Relaxed structures: amorphous SiO2/HfO2 with an oxide layer of 75% Ga and 25% Zr

Each slab has the added oxide between SiO2 below and HfO2 above. Learned potentials melted, quenched and relaxed it. DFT then relaxed only its middle, for up to 12 steps.

A slab (Ga6Hf24O109Si24Zr2), relaxed in r2SCAN:
165
Lattice="10.5 0 0 0 10.5 0 0 0 29" pbc="T T F"
O 2.996 5.014 5.165
O 5.246 6.572 5.506
O 5.366 3.873 5.566
Si 4.455 5.193 5.868
O 0.257 4.085 6.13
O 7.318 8.254 6.101
Si 1.819 4.564 6.233
O 7.016 1.911 6.305
O 10.146 8.079 6.455
Si 5.887 7.631 6.591
O 3.101 0.407 6.686
Si 5.922 2.995 6.826
O 2.465 3.141 6.754
O 4.772 8.794 6.843
O 1.563 6.036 6.896
Si 8.675 8.676 6.938
O 8.685 10.321 6.987
Si 8.118 1.306 7.339
Si 0.922 7.451 7.335
O 2.119 8.527 7.272
Si 3.167 1.871 7.434
O 9.255 2.443 7.45
Si 3.418 9.474 7.419
O 4.248 5.209 7.526
O 4.739 2.2 7.582
Si 10.026 3.853 7.583
O 6.521 4.073 7.917
O 9.201 5.213 7.983
O 6.17 6.789 7.964
Si 5.619 5.339 8.436
O 8.483 7.932 8.364
O 0.644 3.569 8.737
O 7.323 1.287 8.753
O 0.328 7.123 8.829
O 2.486 1.594 8.89
Si 9.276 6.598 8.882
O 3.622 9.763 9.022
Si 2.891 0.392 9.928
O 5.444 5.312 10.04
O 9.085 3.482 10.242
Si 7.199 0.938 10.276
Si 0.209 3.54 10.343
O 8.669 6.365 10.33
O 8.625 0.425 10.825
O 6.779 2.39 10.829
O 1.595 10.407 10.775
O 6.118 10.431 10.888
O 3.824 0.849 11.175
O 0.744 2.268 11.171
O 0.547 4.867 11.248
Si 7.997 3.246 11.407
Si 5.942 5.428 11.587
Si 8.245 7.011 11.757
O 7.259 4.55 11.946
O 6.613 6.894 11.866
O 8.665 8.556 11.88
Si 1.049 0.883 11.969
Si 5.106 0.463 12.07
Si 8.864 10.115 12.207
O 8.699 2.517 12.626
O 4.821 4.843 12.594
O 10.346 0.016 12.656
Si 0.169 5.487 12.721
O 9.19 6.187 12.797
O 5.439 1.74 12.987
O 5.246 9.714 13.143
O 1.243 6.601 13.186
O 1.942 1.259 13.28
O 7.839 10.486 13.463
Ga 5.039 3.358 13.566
O 0.178 4.354 13.881
Ga 9.343 3.215 14.123
Si 6.557 9.562 14.076
O 7.168 8.116 14.405
Si 1.973 6.612 14.634
O 2.81 5.221 14.761
O 2.947 7.864 14.759
Ga 1.164 1.15 14.901
O 9.883 1.652 14.949
O 4.737 3.137 15.322
O 7.898 3.33 15.291
O 6.469 10.37 15.522
O 1.078 10.079 15.815
Zr 8.187 1.016 15.873
O 0.991 6.685 15.944
Ga 7.537 4.965 16.003
O 6.024 5.98 15.956
Ga 8.097 7.962 15.96
Zr 3.063 3.874 16.067
Ga 2.587 9.016 16.063
O 1.663 2.391 16.216
O 8.949 9.666 16.228
O 4.021 10.053 16.183
O 8.817 6.29 16.275
Hf 5.47 9.987 17.379
O 6.93 1.345 17.533
O 6.951 8.171 17.45
O 9.474 1.26 17.6
O 1.659 4.512 17.598
Hf 0.094 9.842 17.633
O 4.267 4.527 17.744
Hf 0.165 6.173 17.663
O 6.95 4.436 17.761
O 9.665 4.364 17.796
Hf 5.694 6.421 17.82
O 4.483 8.044 17.83
O 1.863 8.73 17.842
O 4.434 1.312 17.924
O 9.748 8.014 17.997
Hf 0.49 2.752 18.085
Hf 5.67 2.895 18.244
O 1.332 0.789 18.492
O 1.749 6.434 19.169
Hf 8.171 1.074 19.316
Hf 8.307 4.584 19.339
Hf 2.887 4.732 19.319
O 7.072 6.398 19.341
Hf 3.098 8.012 19.273
Hf 8.153 8.171 19.277
O 6.99 9.901 19.321
Hf 3.056 1.22 19.369
O 1.846 2.969 19.553
O 7.034 2.801 19.687
O 9.556 6.2 19.75
O 4.289 6.301 19.741
O 3.939 9.88 19.729
O 9.56 9.937 19.674
O 9.602 2.779 19.763
O 4.332 2.953 19.819
O 3.118 1.115 21.434
O 8.369 1.116 21.423
O 3.119 4.594 21.432
O 8.37 4.593 21.424
O 3.131 8.104 21.429
O 8.382 8.104 21.419
O 0.399 1.106 21.63
O 5.647 1.106 21.629
O 0.399 4.599 21.63
O 5.648 4.599 21.628
O 0.409 8.102 21.62
O 5.658 8.103 21.617
Hf 4.531 2.853 21.92
Hf 9.782 2.852 21.913
Hf 4.543 6.352 21.911
Hf 9.795 6.351 21.906
Hf 4.542 9.854 21.913
Hf 9.795 9.853 21.905
Hf 1.872 1.104 23.02
Hf 7.126 1.105 23.012
Hf 1.874 4.599 23.019
Hf 7.126 4.599 23.012
Hf 1.88 8.101 23.013
Hf 7.132 8.102 23.005
O 0.725 2.852 23.443
O 3.168 2.855 23.401
O 5.977 2.854 23.441
O 8.419 2.854 23.392
O 0.736 6.355 23.437
O 3.177 6.351 23.383
O 5.987 6.357 23.433
O 8.427 6.351 23.375
O 0.735 9.849 23.436
O 3.176 9.855 23.385
O 5.988 9.85 23.435
O 8.427 9.856 23.374

A slab (Ga6Hf24O109Si24Zr2), relaxed in r2SCAN:
165
Lattice="10.5 0 0 0 10.5 0 0 0 29" pbc="T T F"
O 10.183 8.895 5.228
O 0.717 1.18 5.451
O 9.416 6.224 5.499
O 10.373 3.712 5.577
O 7.665 4.291 5.848
O 4.187 0.811 5.946
Si 0.645 10.102 5.923
O 5.076 3.48 5.991
Si 9.2 7.764 5.994
O 7.568 8.087 6.047
O 2.51 2.918 6.128
O 2.205 9.547 6.078
Si 9.216 4.729 6.152
Si 0.905 2.618 6.253
O 4.89 8.663 6.401
Si 3.995 2.358 6.52
Si 6.223 4.49 6.596
O 5.842 6.102 6.558
Si 3.746 9.859 6.619
Si 6.169 7.696 6.856
O 10.27 10.38 7.256
O 9.73 7.758 7.528
O 9.373 4.705 7.783
O 0.59 2.769 7.873
O 4.166 2.169 8.14
O 6.368 3.982 8.124
O 3.679 10.112 8.239
Si 9.988 9.17 8.27
O 6.127 0.39 8.421
O 6.428 7.874 8.48
Si 10.389 3.931 8.795
Si 4.596 0.791 8.902
O 0.977 9.071 8.89
O 8.571 9.499 8.947
O 8.365 1.558 9.176
Si 7.516 0.19 9.255
O 1.12 4.884 9.285
Si 6.173 4.363 9.719
O 6.917 5.758 9.885
Si 6.91 7.343 9.94
O 9.663 3.488 10.158
O 2.098 7.151 10.312
Si 1.404 8.611 10.38
O 4.454 0.773 10.489
Si 8.419 2.529 10.478
O 4.762 4.591 10.517
O 8.408 7.56 10.526
O 6.987 3.265 10.571
Si 1.44 5.69 10.646
O 7.113 10.385 10.776
O 2.349 9.771 10.904
O 5.884 7.993 11.013
O 10.489 5.951 11.348
O 0.121 8.523 11.381
Si 3.517 0.078 11.597
O 2.464 4.934 11.63
Si 9.596 7.281 11.552
O 8.615 1.699 11.852
Si 4.059 5.007 11.957
Si 7.654 0.421 12.208
Si 5.127 7.992 12.431
O 3.006 1.327 12.465
O 4.361 6.571 12.461
O 4.248 9.441 12.576
O 6.331 0.755 13.034
O 8.934 7.034 13.046
O 8.51 9.766 12.959
O 4.482 4.017 13.141
Si 1.937 1.571 13.672
O 0.88 2.755 13.71
O 6.041 8.305 13.752
O 1.244 0.145 13.917
O 9.001 4.407 14.076
Si 9.291 5.947 14.291
Hf 7.958 8.643 14.466
Zr 5.271 10.476 14.58
Ga 4.475 3.322 14.795
O 0.295 6.205 14.831
O 3.075 1.921 14.909
Ga 10.065 3.205 14.983
Ga 10.49 0.169 15.213
O 9.201 1.508 15.238
O 5.723 1.973 15.282
O 8.388 6.782 15.415
O 9.734 9.026 15.465
O 7.104 10.174 15.475
O 4.432 9.668 16.133
Hf 7.391 1.763 16.346
O 4.338 4.317 16.258
O 0.888 3.526 16.35
Hf 10.419 7.321 16.442
Ga 2.078 2.1 16.518
O 1.128 0.546 16.657
O 8.523 3.44 16.696
O 1.527 8.176 17.045
O 6.264 3.084 17.942
O 10.017 5.726 17.913
Ga 4.45 9.227 17.875
O 6.897 0.691 17.98
O 3.095 2.507 17.956
Ga 0.919 4.426 18.014
O 9.544 8.281 18.105
Hf 4.459 4.234 18.2
O 6.219 5.643 18.211
O 6.253 8.624 18.228
O 9.675 0.3 18.319
Zr 7.872 4.404 18.317
O 2.577 5.261 18.273
Hf 1.01 9.68 18.298
O 2.964 10.268 18.456
Hf 8.003 9.539 18.693
O 0.479 3.056 19.113
O 4.147 7.871 19.107
Hf 6.087 7.051 19.622
Hf 3.085 1.394 19.685
Hf 6.315 1.771 19.676
O 8.115 2.877 19.675
Hf 2.624 6.692 19.743
Hf 9.788 6.922 19.743
O 1.105 8.12 19.719
Hf 9.807 1.687 19.762
O 4.585 2.883 19.854
O 1.112 0.522 20.118
O 8.191 5.56 20.062
O 7.953 8.06 20.053
O 4.762 0.36 20.155
O 0.9 5.623 20.245
O 4.496 5.644 20.169
O 7.974 0.352 20.258
O 2.804 1.532 21.832
O 6.303 1.53 21.833
O 9.809 1.534 21.834
O 2.802 6.782 21.831
O 6.307 6.779 21.829
O 9.814 6.784 21.832
O 2.8 4.254 22.029
O 6.303 4.252 22.026
O 9.804 4.255 22.026
O 2.805 9.505 22.032
O 6.304 9.502 22.026
O 9.806 9.505 22.031
Hf 1.055 0.12 22.319
Hf 4.553 0.118 22.317
Hf 8.053 0.117 22.318
Hf 1.053 5.372 22.315
Hf 4.551 5.367 22.311
Hf 8.052 5.367 22.313
Hf 2.8 2.782 23.418
Hf 6.3 2.78 23.417
Hf 9.803 2.784 23.418
Hf 2.804 8.031 23.418
Hf 6.304 8.028 23.415
Hf 9.807 8.033 23.42
O 1.054 1.49 23.791
O 4.552 1.485 23.791
O 8.049 1.485 23.789
O 1.05 3.932 23.844
O 4.552 3.926 23.839
O 8.052 3.928 23.84
O 1.054 6.738 23.791
O 4.555 6.733 23.784
O 8.054 6.735 23.784
O 1.056 9.18 23.848
O 4.556 9.175 23.843
O 8.052 9.177 23.843

A slab (Ga6Hf24O109Si24Zr2), relaxed in r2SCAN:
165
Lattice="10.5 0 0 0 10.5 0 0 0 29" pbc="T T F"
O 1.71 0.561 5.332
O 2.025 3.406 5.46
O 2.77 6.049 5.722
O 9.518 6.581 5.712
O 8.828 3.955 5.771
O 4.935 7.755 5.835
O 2.35 8.626 5.84
O 10.242 9.147 5.806
Si 1.447 2 6.053
O 10.325 1.927 6.176
Si 1.227 9.735 6.175
O 7.623 1.511 6.281
Si 3.375 7.465 6.29
Si 2.111 4.739 6.436
O 7.717 8.217 6.387
Si 8.882 2.516 6.548
Si 9.323 7.994 6.494
Si 9.522 5.212 6.555
Si 6.15 8.318 6.807
O 0.576 4.932 6.934
O 5.924 9.937 6.899
Si 6.875 0.625 7.447
O 2.175 1.933 7.51
O 3.033 4.495 7.731
O 1.116 10.161 7.765
O 8.635 5.38 7.922
O 3.365 7.484 7.916
O 9.944 7.774 8
O 8.842 2.826 8.146
O 5.944 7.46 8.186
O 8.086 10.448 8.292
O 5.98 1.523 8.439
Si 1.67 0.915 8.663
Si 8.258 4.146 8.897
Si 4.543 7.228 9.005
O 6.67 3.954 9.121
O 0.196 1.341 9.206
Si 3.366 4.422 9.3
Si 9.28 0.503 9.415
O 4.259 3.111 9.49
Si 5.783 2.668 9.568
Si 9.621 8.029 9.573
O 4.237 5.767 9.66
O 2.732 0.473 9.775
O 9.787 9.579 9.969
O 8.112 7.583 10.068
O 4.491 8.324 10.168
O 2.097 4.11 10.274
O 9.018 4.443 10.274
O 0.177 7.249 10.542
O 8.659 1.42 10.607
O 6.088 2.24 11.089
Si 3.053 0.503 11.362
Si 7.689 7.429 11.639
O 0.385 2.594 11.687
Si 1.854 3.282 11.677
Si 4.854 8.755 11.665
O 4.551 10.382 11.701
O 2.954 2.039 11.812
Si 8.75 4.778 11.832
Si 9.393 2.004 11.96
O 7.487 5.825 11.953
O 6.373 8.31 12.018
Si 10.404 7.102 12.15
O 2.052 10.032 12.2
O 10.057 5.536 12.438
O 8.511 3.318 12.508
O 9.002 7.905 12.491
O 3.787 8.068 12.687
Ga 5.725 2.349 12.793
O 2.137 4.26 12.898
O 9.374 0.825 13.033
O 1.148 7.667 12.992
Si 2.346 8.732 13.129
O 4.688 3.175 14
O 6.692 1.569 14.15
Ga 8.33 0.691 14.485
O 1.916 1.947 14.745
O 2.615 9.135 14.685
Zr 2.676 3.937 14.786
Ga 2.619 0.409 15.511
O 2.284 5.898 15.477
O 4.938 6.069 15.715
O 8.11 9.86 15.732
O 4.411 0.736 15.822
O 9.07 1.693 15.819
Zr 5.604 2.414 15.813
Hf 3.613 7.489 15.92
Ga 0.374 2.084 16.103
O 1.005 3.838 16.075
O 5.422 8.667 16.162
O 8.219 6.799 16.317
Ga 7.244 8.314 16.265
O 4.009 3.523 16.452
O 1.132 0.374 16.602
O 6.713 3.97 16.955
Hf 1.359 5.436 17.395
O 0.487 7.21 17.437
O 3.258 8.851 17.392
O 6.436 1.326 17.472
Hf 4.957 5.117 17.474
Hf 8.554 0.455 17.65
Hf 8.155 5.398 17.711
Hf 4.939 10.161 17.657
O 3.287 6.332 17.765
O 10.072 1.957 17.933
O 3.219 0.864 18.138
O 10.046 4.834 18.084
O 6.412 6.351 18.083
O 7.113 9.26 18.052
Ga 1.343 0.124 18.443
O 9.892 9.734 18.415
O 1.773 3.859 18.835
O 4.854 3.737 19.029
Hf 10.403 7.903 19.168
Hf 3.249 2.46 19.328
Hf 6.626 2.569 19.293
Hf 3.162 7.814 19.288
Hf 10.288 3.213 19.354
O 8.185 3.882 19.356
Hf 6.494 7.823 19.403
O 4.86 9.082 19.363
O 8.495 6.918 19.499
O 1.598 9.136 19.5
O 8.129 1.186 19.605
O 1.328 1.486 19.799
O 1.452 6.578 19.774
O 5.016 1.345 19.85
O 4.831 6.627 19.882
O 3.154 2.53 21.422
O 6.654 2.537 21.428
O 10.148 2.534 21.416
O 3.163 7.779 21.418
O 6.669 7.785 21.421
O 10.153 7.78 21.413
O 3.161 0.003 21.61
O 6.659 0.007 21.617
O 10.156 0.006 21.607
O 3.159 5.251 21.618
O 6.658 5.258 21.625
O 10.158 5.252 21.614
Hf 1.407 1.119 21.895
Hf 4.909 1.122 21.908
Hf 8.407 1.126 21.902
Hf 1.408 6.365 21.899
Hf 4.909 6.37 21.907
Hf 8.411 6.373 21.904
Hf 3.155 3.78 23.01
Hf 6.656 3.787 23.014
Hf 10.154 3.781 23.006
Hf 3.16 9.032 23
Hf 6.664 9.035 23.006
Hf 10.159 9.034 22.996
O 1.399 2.485 23.371
O 4.902 2.487 23.384
O 8.407 2.492 23.38
O 1.406 4.928 23.434
O 4.903 4.931 23.438
O 8.408 4.935 23.435
O 1.409 7.737 23.366
O 4.914 7.738 23.377
O 8.419 7.741 23.378
O 1.41 10.179 23.421
O 4.909 10.179 23.43
O 8.412 10.185 23.428

A slab (Ga6Hf24O109Si24Zr2), relaxed in r2SCAN:
165
Lattice="10.5 0 0 0 10.5 0 0 0 29" pbc="T T F"
O 8.546 9.016 5.276
O 9.991 1.163 5.473
O 8.214 6.169 5.506
O 1.482 3.083 5.901
O 9.409 3.753 5.919
Si 7.879 7.685 6.04
Si 9.007 10.452 6.028
O 6.736 4.058 6.102
O 7.59 0.715 6.244
O 2.165 5.665 6.185
O 6.249 7.796 6.195
Si 10.462 2.546 6.262
Si 8.198 4.75 6.349
O 4.088 3.887 6.522
O 3.49 7.952 6.488
Si 2.477 4.132 6.67
O 5.176 10.099 6.711
Si 4.969 8.501 6.933
Si 2.273 7.023 7.083
O 0.841 7.789 7.132
Si 5.566 3.624 7.15
Si 6.334 0.602 7.263
O 9.816 9.944 7.353
O 5.664 2.043 7.463
O 8.616 7.689 7.477
O 10.492 2.224 7.845
Si 10.016 8.405 7.854
O 8.33 4.993 7.965
O 2.137 4.033 8.254
O 5.89 4.426 8.549
O 4.992 8.235 8.522
O 6.987 0.029 8.628
O 2.608 6.528 8.608
Si 7.31 4.896 9.23
O 1.823 1.409 9.319
Si 0.241 1.762 9.377
Si 2.495 5.131 9.425
O 10.174 8.328 9.464
O 6.864 6.334 9.799
Si 6.008 7.698 9.756
O 10.079 0.359 9.862
O 3.326 9.899 10.093
O 3.863 4.652 10.203
O 7.158 8.77 10.182
O 4.087 2.032 10.345
O 7.802 3.81 10.276
Si 6.801 10.366 10.254
Si 2.915 0.944 10.354
O 10.353 2.812 10.517
O 1.435 5.268 10.61
Si 10.207 9.45 10.623
O 7.395 1.275 10.861
O 4.87 7.716 10.925
Si 4.148 3.417 11.202
Si 4.29 9.18 11.232
O 5.483 10.288 11.219
Si 7.138 2.785 11.345
O 1.026 9.149 11.534
O 5.687 3.366 11.746
O 9.059 9.491 11.742
O 2.322 0.905 11.926
Ga 9.798 3.443 12.109
O 9.959 5.252 12.308
O 3.09 3.403 12.431
Zr 1.617 5.031 12.576
O 3.42 9.139 12.595
Si 1.99 9.89 12.57
O 8.026 3.128 12.681
O 3.271 6.05 12.893
O 0.717 3.138 13.335
O 7.227 8.901 13.334
Si 8.829 9.174 13.32
O 7.483 6.267 13.631
Ga 9.502 6.072 13.918
O 9.632 7.912 13.916
Zr 2.179 1.934 14.018
Ga 7.153 4.421 13.995
O 5.157 7.451 13.954
O 1.536 10.39 14.012
Si 4.251 6.14 14.153
Si 6.726 7.636 14.193
O 9.23 10.438 14.234
O 5.264 4.838 14.35
O 0.892 5.989 14.348
O 8.82 4.584 14.933
O 3.702 2.454 15.136
O 6.77 2.986 15.195
O 3.412 6.198 15.519
Ga 5.054 3.49 15.717
O 6.978 7.986 15.743
Hf 10.205 0.085 15.923
O 1.286 1.516 15.875
Hf 1.614 6.858 16.006
Ga 8.418 3.165 16.074
O 9.236 1.659 16.44
O 1.029 8.799 16.41
O 0.645 5.794 17.284
O 5.385 4.14 17.409
O 8.849 9.728 17.397
Hf 7.181 8.535 17.61
O 8.176 3.92 17.744
O 3.199 0.133 17.819
Hf 1.958 1.812 17.751
O 2.875 3.612 17.773
O 2.774 7.314 17.834
O 8.291 6.802 17.88
O 5.697 7.118 18.141
Hf 1.883 9.095 18.247
O 0.6 0.331 18.291
Hf 6.781 5.369 18.294
O 0.499 3.026 18.515
Ga 1.469 4.732 18.538
O 5.907 9.765 18.488
O 5.498 1.962 19.299
Hf 4.319 3.52 19.275
Hf 4.091 6.902 19.317
Hf 9.396 10.304 19.286
Hf 4.529 0.265 19.387
Hf 9.298 3.506 19.367
Hf 9.592 6.892 19.402
O 0.292 8.531 19.382
O 0.093 5.21 19.747
O 5.394 5.198 19.746
O 8.598 1.633 19.768
O 2.928 1.825 19.784
O 2.853 5.271 19.765
O 8.204 8.68 19.789
O 3.262 8.796 19.836
O 8.089 5.234 19.898
O 4.136 3.484 21.477
O 9.386 3.485 21.484
O 4.138 6.983 21.476
O 9.389 6.981 21.483
O 4.137 10.48 21.476
O 9.389 10.482 21.484
O 1.608 3.487 21.672
O 6.861 3.488 21.675
O 1.61 6.986 21.674
O 6.862 6.988 21.677
O 1.609 10.487 21.675
O 6.861 10.489 21.675
Hf 2.724 1.738 21.96
Hf 7.976 1.738 21.967
Hf 2.725 5.237 21.96
Hf 7.976 5.238 21.969
Hf 2.726 8.737 21.961
Hf 7.977 8.738 21.968
Hf 0.141 3.486 23.066
Hf 5.389 3.487 23.061
Hf 0.141 6.986 23.066
Hf 5.389 6.987 23.062
Hf 0.141 10.486 23.067
Hf 5.388 10.486 23.061
O 4.094 1.735 23.431
O 9.345 1.738 23.44
O 4.096 5.238 23.432
O 9.346 5.238 23.442
O 4.096 8.735 23.433
O 9.347 8.734 23.441
O 1.287 1.738 23.488
O 6.535 1.737 23.489
O 1.289 5.236 23.487
O 6.536 5.237 23.489
O 1.288 8.738 23.487
O 6.535 8.739 23.488

A slab (Ga6Hf24O109Si24Zr2), relaxed in r2SCAN:
165
Lattice="10.5 0 0 0 10.5 0 0 0 29" pbc="T T F"
O 1.194 2.421 5.319
O 9.444 0.815 5.678
O 3.773 2.955 5.744
O 1.853 4.984 5.701
O 1.628 7.661 5.796
Si 2.246 3.444 6.036
O 3.962 6.274 6.023
O 5.391 8.342 5.952
O 7.312 9.922 5.977
O 5.031 0.62 6.093
Si 0.433 1.247 6.14
O 1.341 10.381 6.097
O 9.752 8.802 6.267
Si 2.404 6.354 6.391
O 6.418 5.698 6.524
Si 0.856 8.887 6.535
Si 8.786 10.09 6.53
Si 5.823 9.786 6.566
Si 4.861 2.137 6.651
O 6.269 3.005 6.663
Si 5.295 6.881 6.666
Si 6.443 4.4 7.516
O 0.125 1.775 7.644
O 2.088 3.343 7.635
O 2.34 6.485 8.02
O 1.108 8.76 8.132
O 8.699 10.322 8.145
O 4.353 1.982 8.202
O 5.719 9.681 8.195
O 5.27 7.155 8.268
O 5.158 4.375 8.511
O 7.704 4.504 8.547
Si 0.986 2.712 8.624
Si 1.553 7.498 9.034
Si 5.941 8.342 9.124
O 0.121 3.906 9.271
Si 4.771 3.031 9.366
O 7.523 8.314 9.433
Si 8.954 4.062 9.6
Si 8.278 9.764 9.59
O 0.306 6.827 9.741
O 1.458 1.734 9.805
O 6.052 2.619 10.212
O 2.546 8.102 10.168
O 3.496 0.14 10.265
O 7.29 0.326 10.284
O 8.591 2.646 10.302
O 3.571 2.94 10.468
O 5.093 8.516 10.487
O 9.505 9.576 10.611
Si 2.752 1.517 10.73
O 9.023 5.27 10.668
Si 3.618 9.121 10.832
Si 7.288 1.838 10.855
Si 10.29 6.162 11.108
O 0.933 5.42 11.941
O 9.56 7.362 12.015
Si 9.78 9.039 12.105
O 2.413 1.307 12.277
O 3.898 6.114 12.377
O 0.816 9.314 12.417
O 7.149 1.745 12.454
O 3.613 9.12 12.47
Ga 2.538 5.005 12.586
O 6.767 7.531 12.588
O 7.787 4.778 13.039
Zr 4.977 7.471 13.225
Ga 8.109 6.515 13.254
O 8.899 9.71 13.323
O 2.866 3.616 13.619
Hf 1.999 10.392 13.564
Ga 7.643 0.571 13.8
Ga 7.268 3.522 14.169
O 6.297 10.007 14.496
O 0.667 0.919 14.56
O 9.12 7.207 14.604
O 8.387 2.102 14.658
O 5.566 2.991 14.693
O 5.658 6.374 14.881
O 3.762 8.304 14.934
Hf 3.751 2.759 15.103
O 1.781 6.333 15.071
O 1.248 8.896 15.082
O 3.414 0.65 15.185
O 0.249 3.948 15.219
Si 2.333 7.798 15.545
Zr 9.661 8.821 15.473
Ga 4.827 9.886 15.463
Hf 10.167 2.074 15.79
O 7.499 4.598 15.84
Si 1.29 4.972 15.858
Si 6.568 5.956 16.109
O 8.953 0.139 16.199
O 2.734 4.224 16.174
O 7.492 7.125 16.688
O 1.382 1.983 17.21
O 2.414 7.934 17.154
O 10.05 8.392 17.346
O 4.533 9.768 17.254
O 0.842 5.276 17.407
O 3.872 2.278 17.498
O 9.023 2.482 17.496
O 5.822 5.317 17.462
Hf 2.833 0.491 17.648
O 6.499 2.052 17.702
Hf 7.565 3.817 17.74
Hf 8 0.62 17.94
O 7.127 9.254 18.06
Hf 2.4 3.705 18.179
O 3.199 5.705 18.345
Ga 7.888 7.516 18.404
O 8.699 5.142 18.61
Si 2.72 7.228 18.559
O 1.625 10.131 18.925
Hf 5.178 2.147 19.247
Hf 10.424 5.668 19.241
Hf 10.439 9.145 19.184
Hf 5.414 9.335 19.153
O 9.317 0.193 19.27
Hf 5.053 5.58 19.314
O 4.044 7.747 19.297
O 4.01 0.472 19.355
O 3.945 3.774 19.55
O 1.414 7.309 19.54
O 6.486 3.937 19.611
O 6.464 7.268 19.628
O 9.295 7.438 19.597
O 6.551 0.522 19.729
O 1.154 4.061 19.697
O 0.15 9.168 21.35
O 0.151 2.166 21.351
O 5.401 2.164 21.353
O 0.15 5.668 21.35
O 5.4 5.667 21.352
O 5.4 9.165 21.35
O 2.679 2.159 21.547
O 7.929 2.16 21.548
O 2.679 5.657 21.547
O 7.929 5.658 21.549
O 2.679 9.159 21.547
O 7.928 9.159 21.547
Hf 1.565 0.409 21.836
Hf 6.815 0.408 21.835
Hf 1.566 3.908 21.835
Hf 6.816 3.91 21.837
Hf 1.566 7.409 21.833
Hf 6.816 7.409 21.835
Hf 4.151 2.158 22.937
Hf 9.402 2.159 22.937
Hf 4.151 5.658 22.936
Hf 9.402 5.659 22.935
Hf 4.152 9.157 22.935
Hf 9.402 9.158 22.936
O 0.197 0.413 23.309
O 5.447 0.41 23.308
O 0.197 3.914 23.306
O 5.446 3.913 23.308
O 0.197 7.414 23.306
O 5.447 7.413 23.308
O 3.006 0.408 23.361
O 8.257 0.409 23.36
O 3.006 3.907 23.362
O 8.256 3.908 23.364
O 3.006 7.407 23.36
O 8.257 7.408 23.361
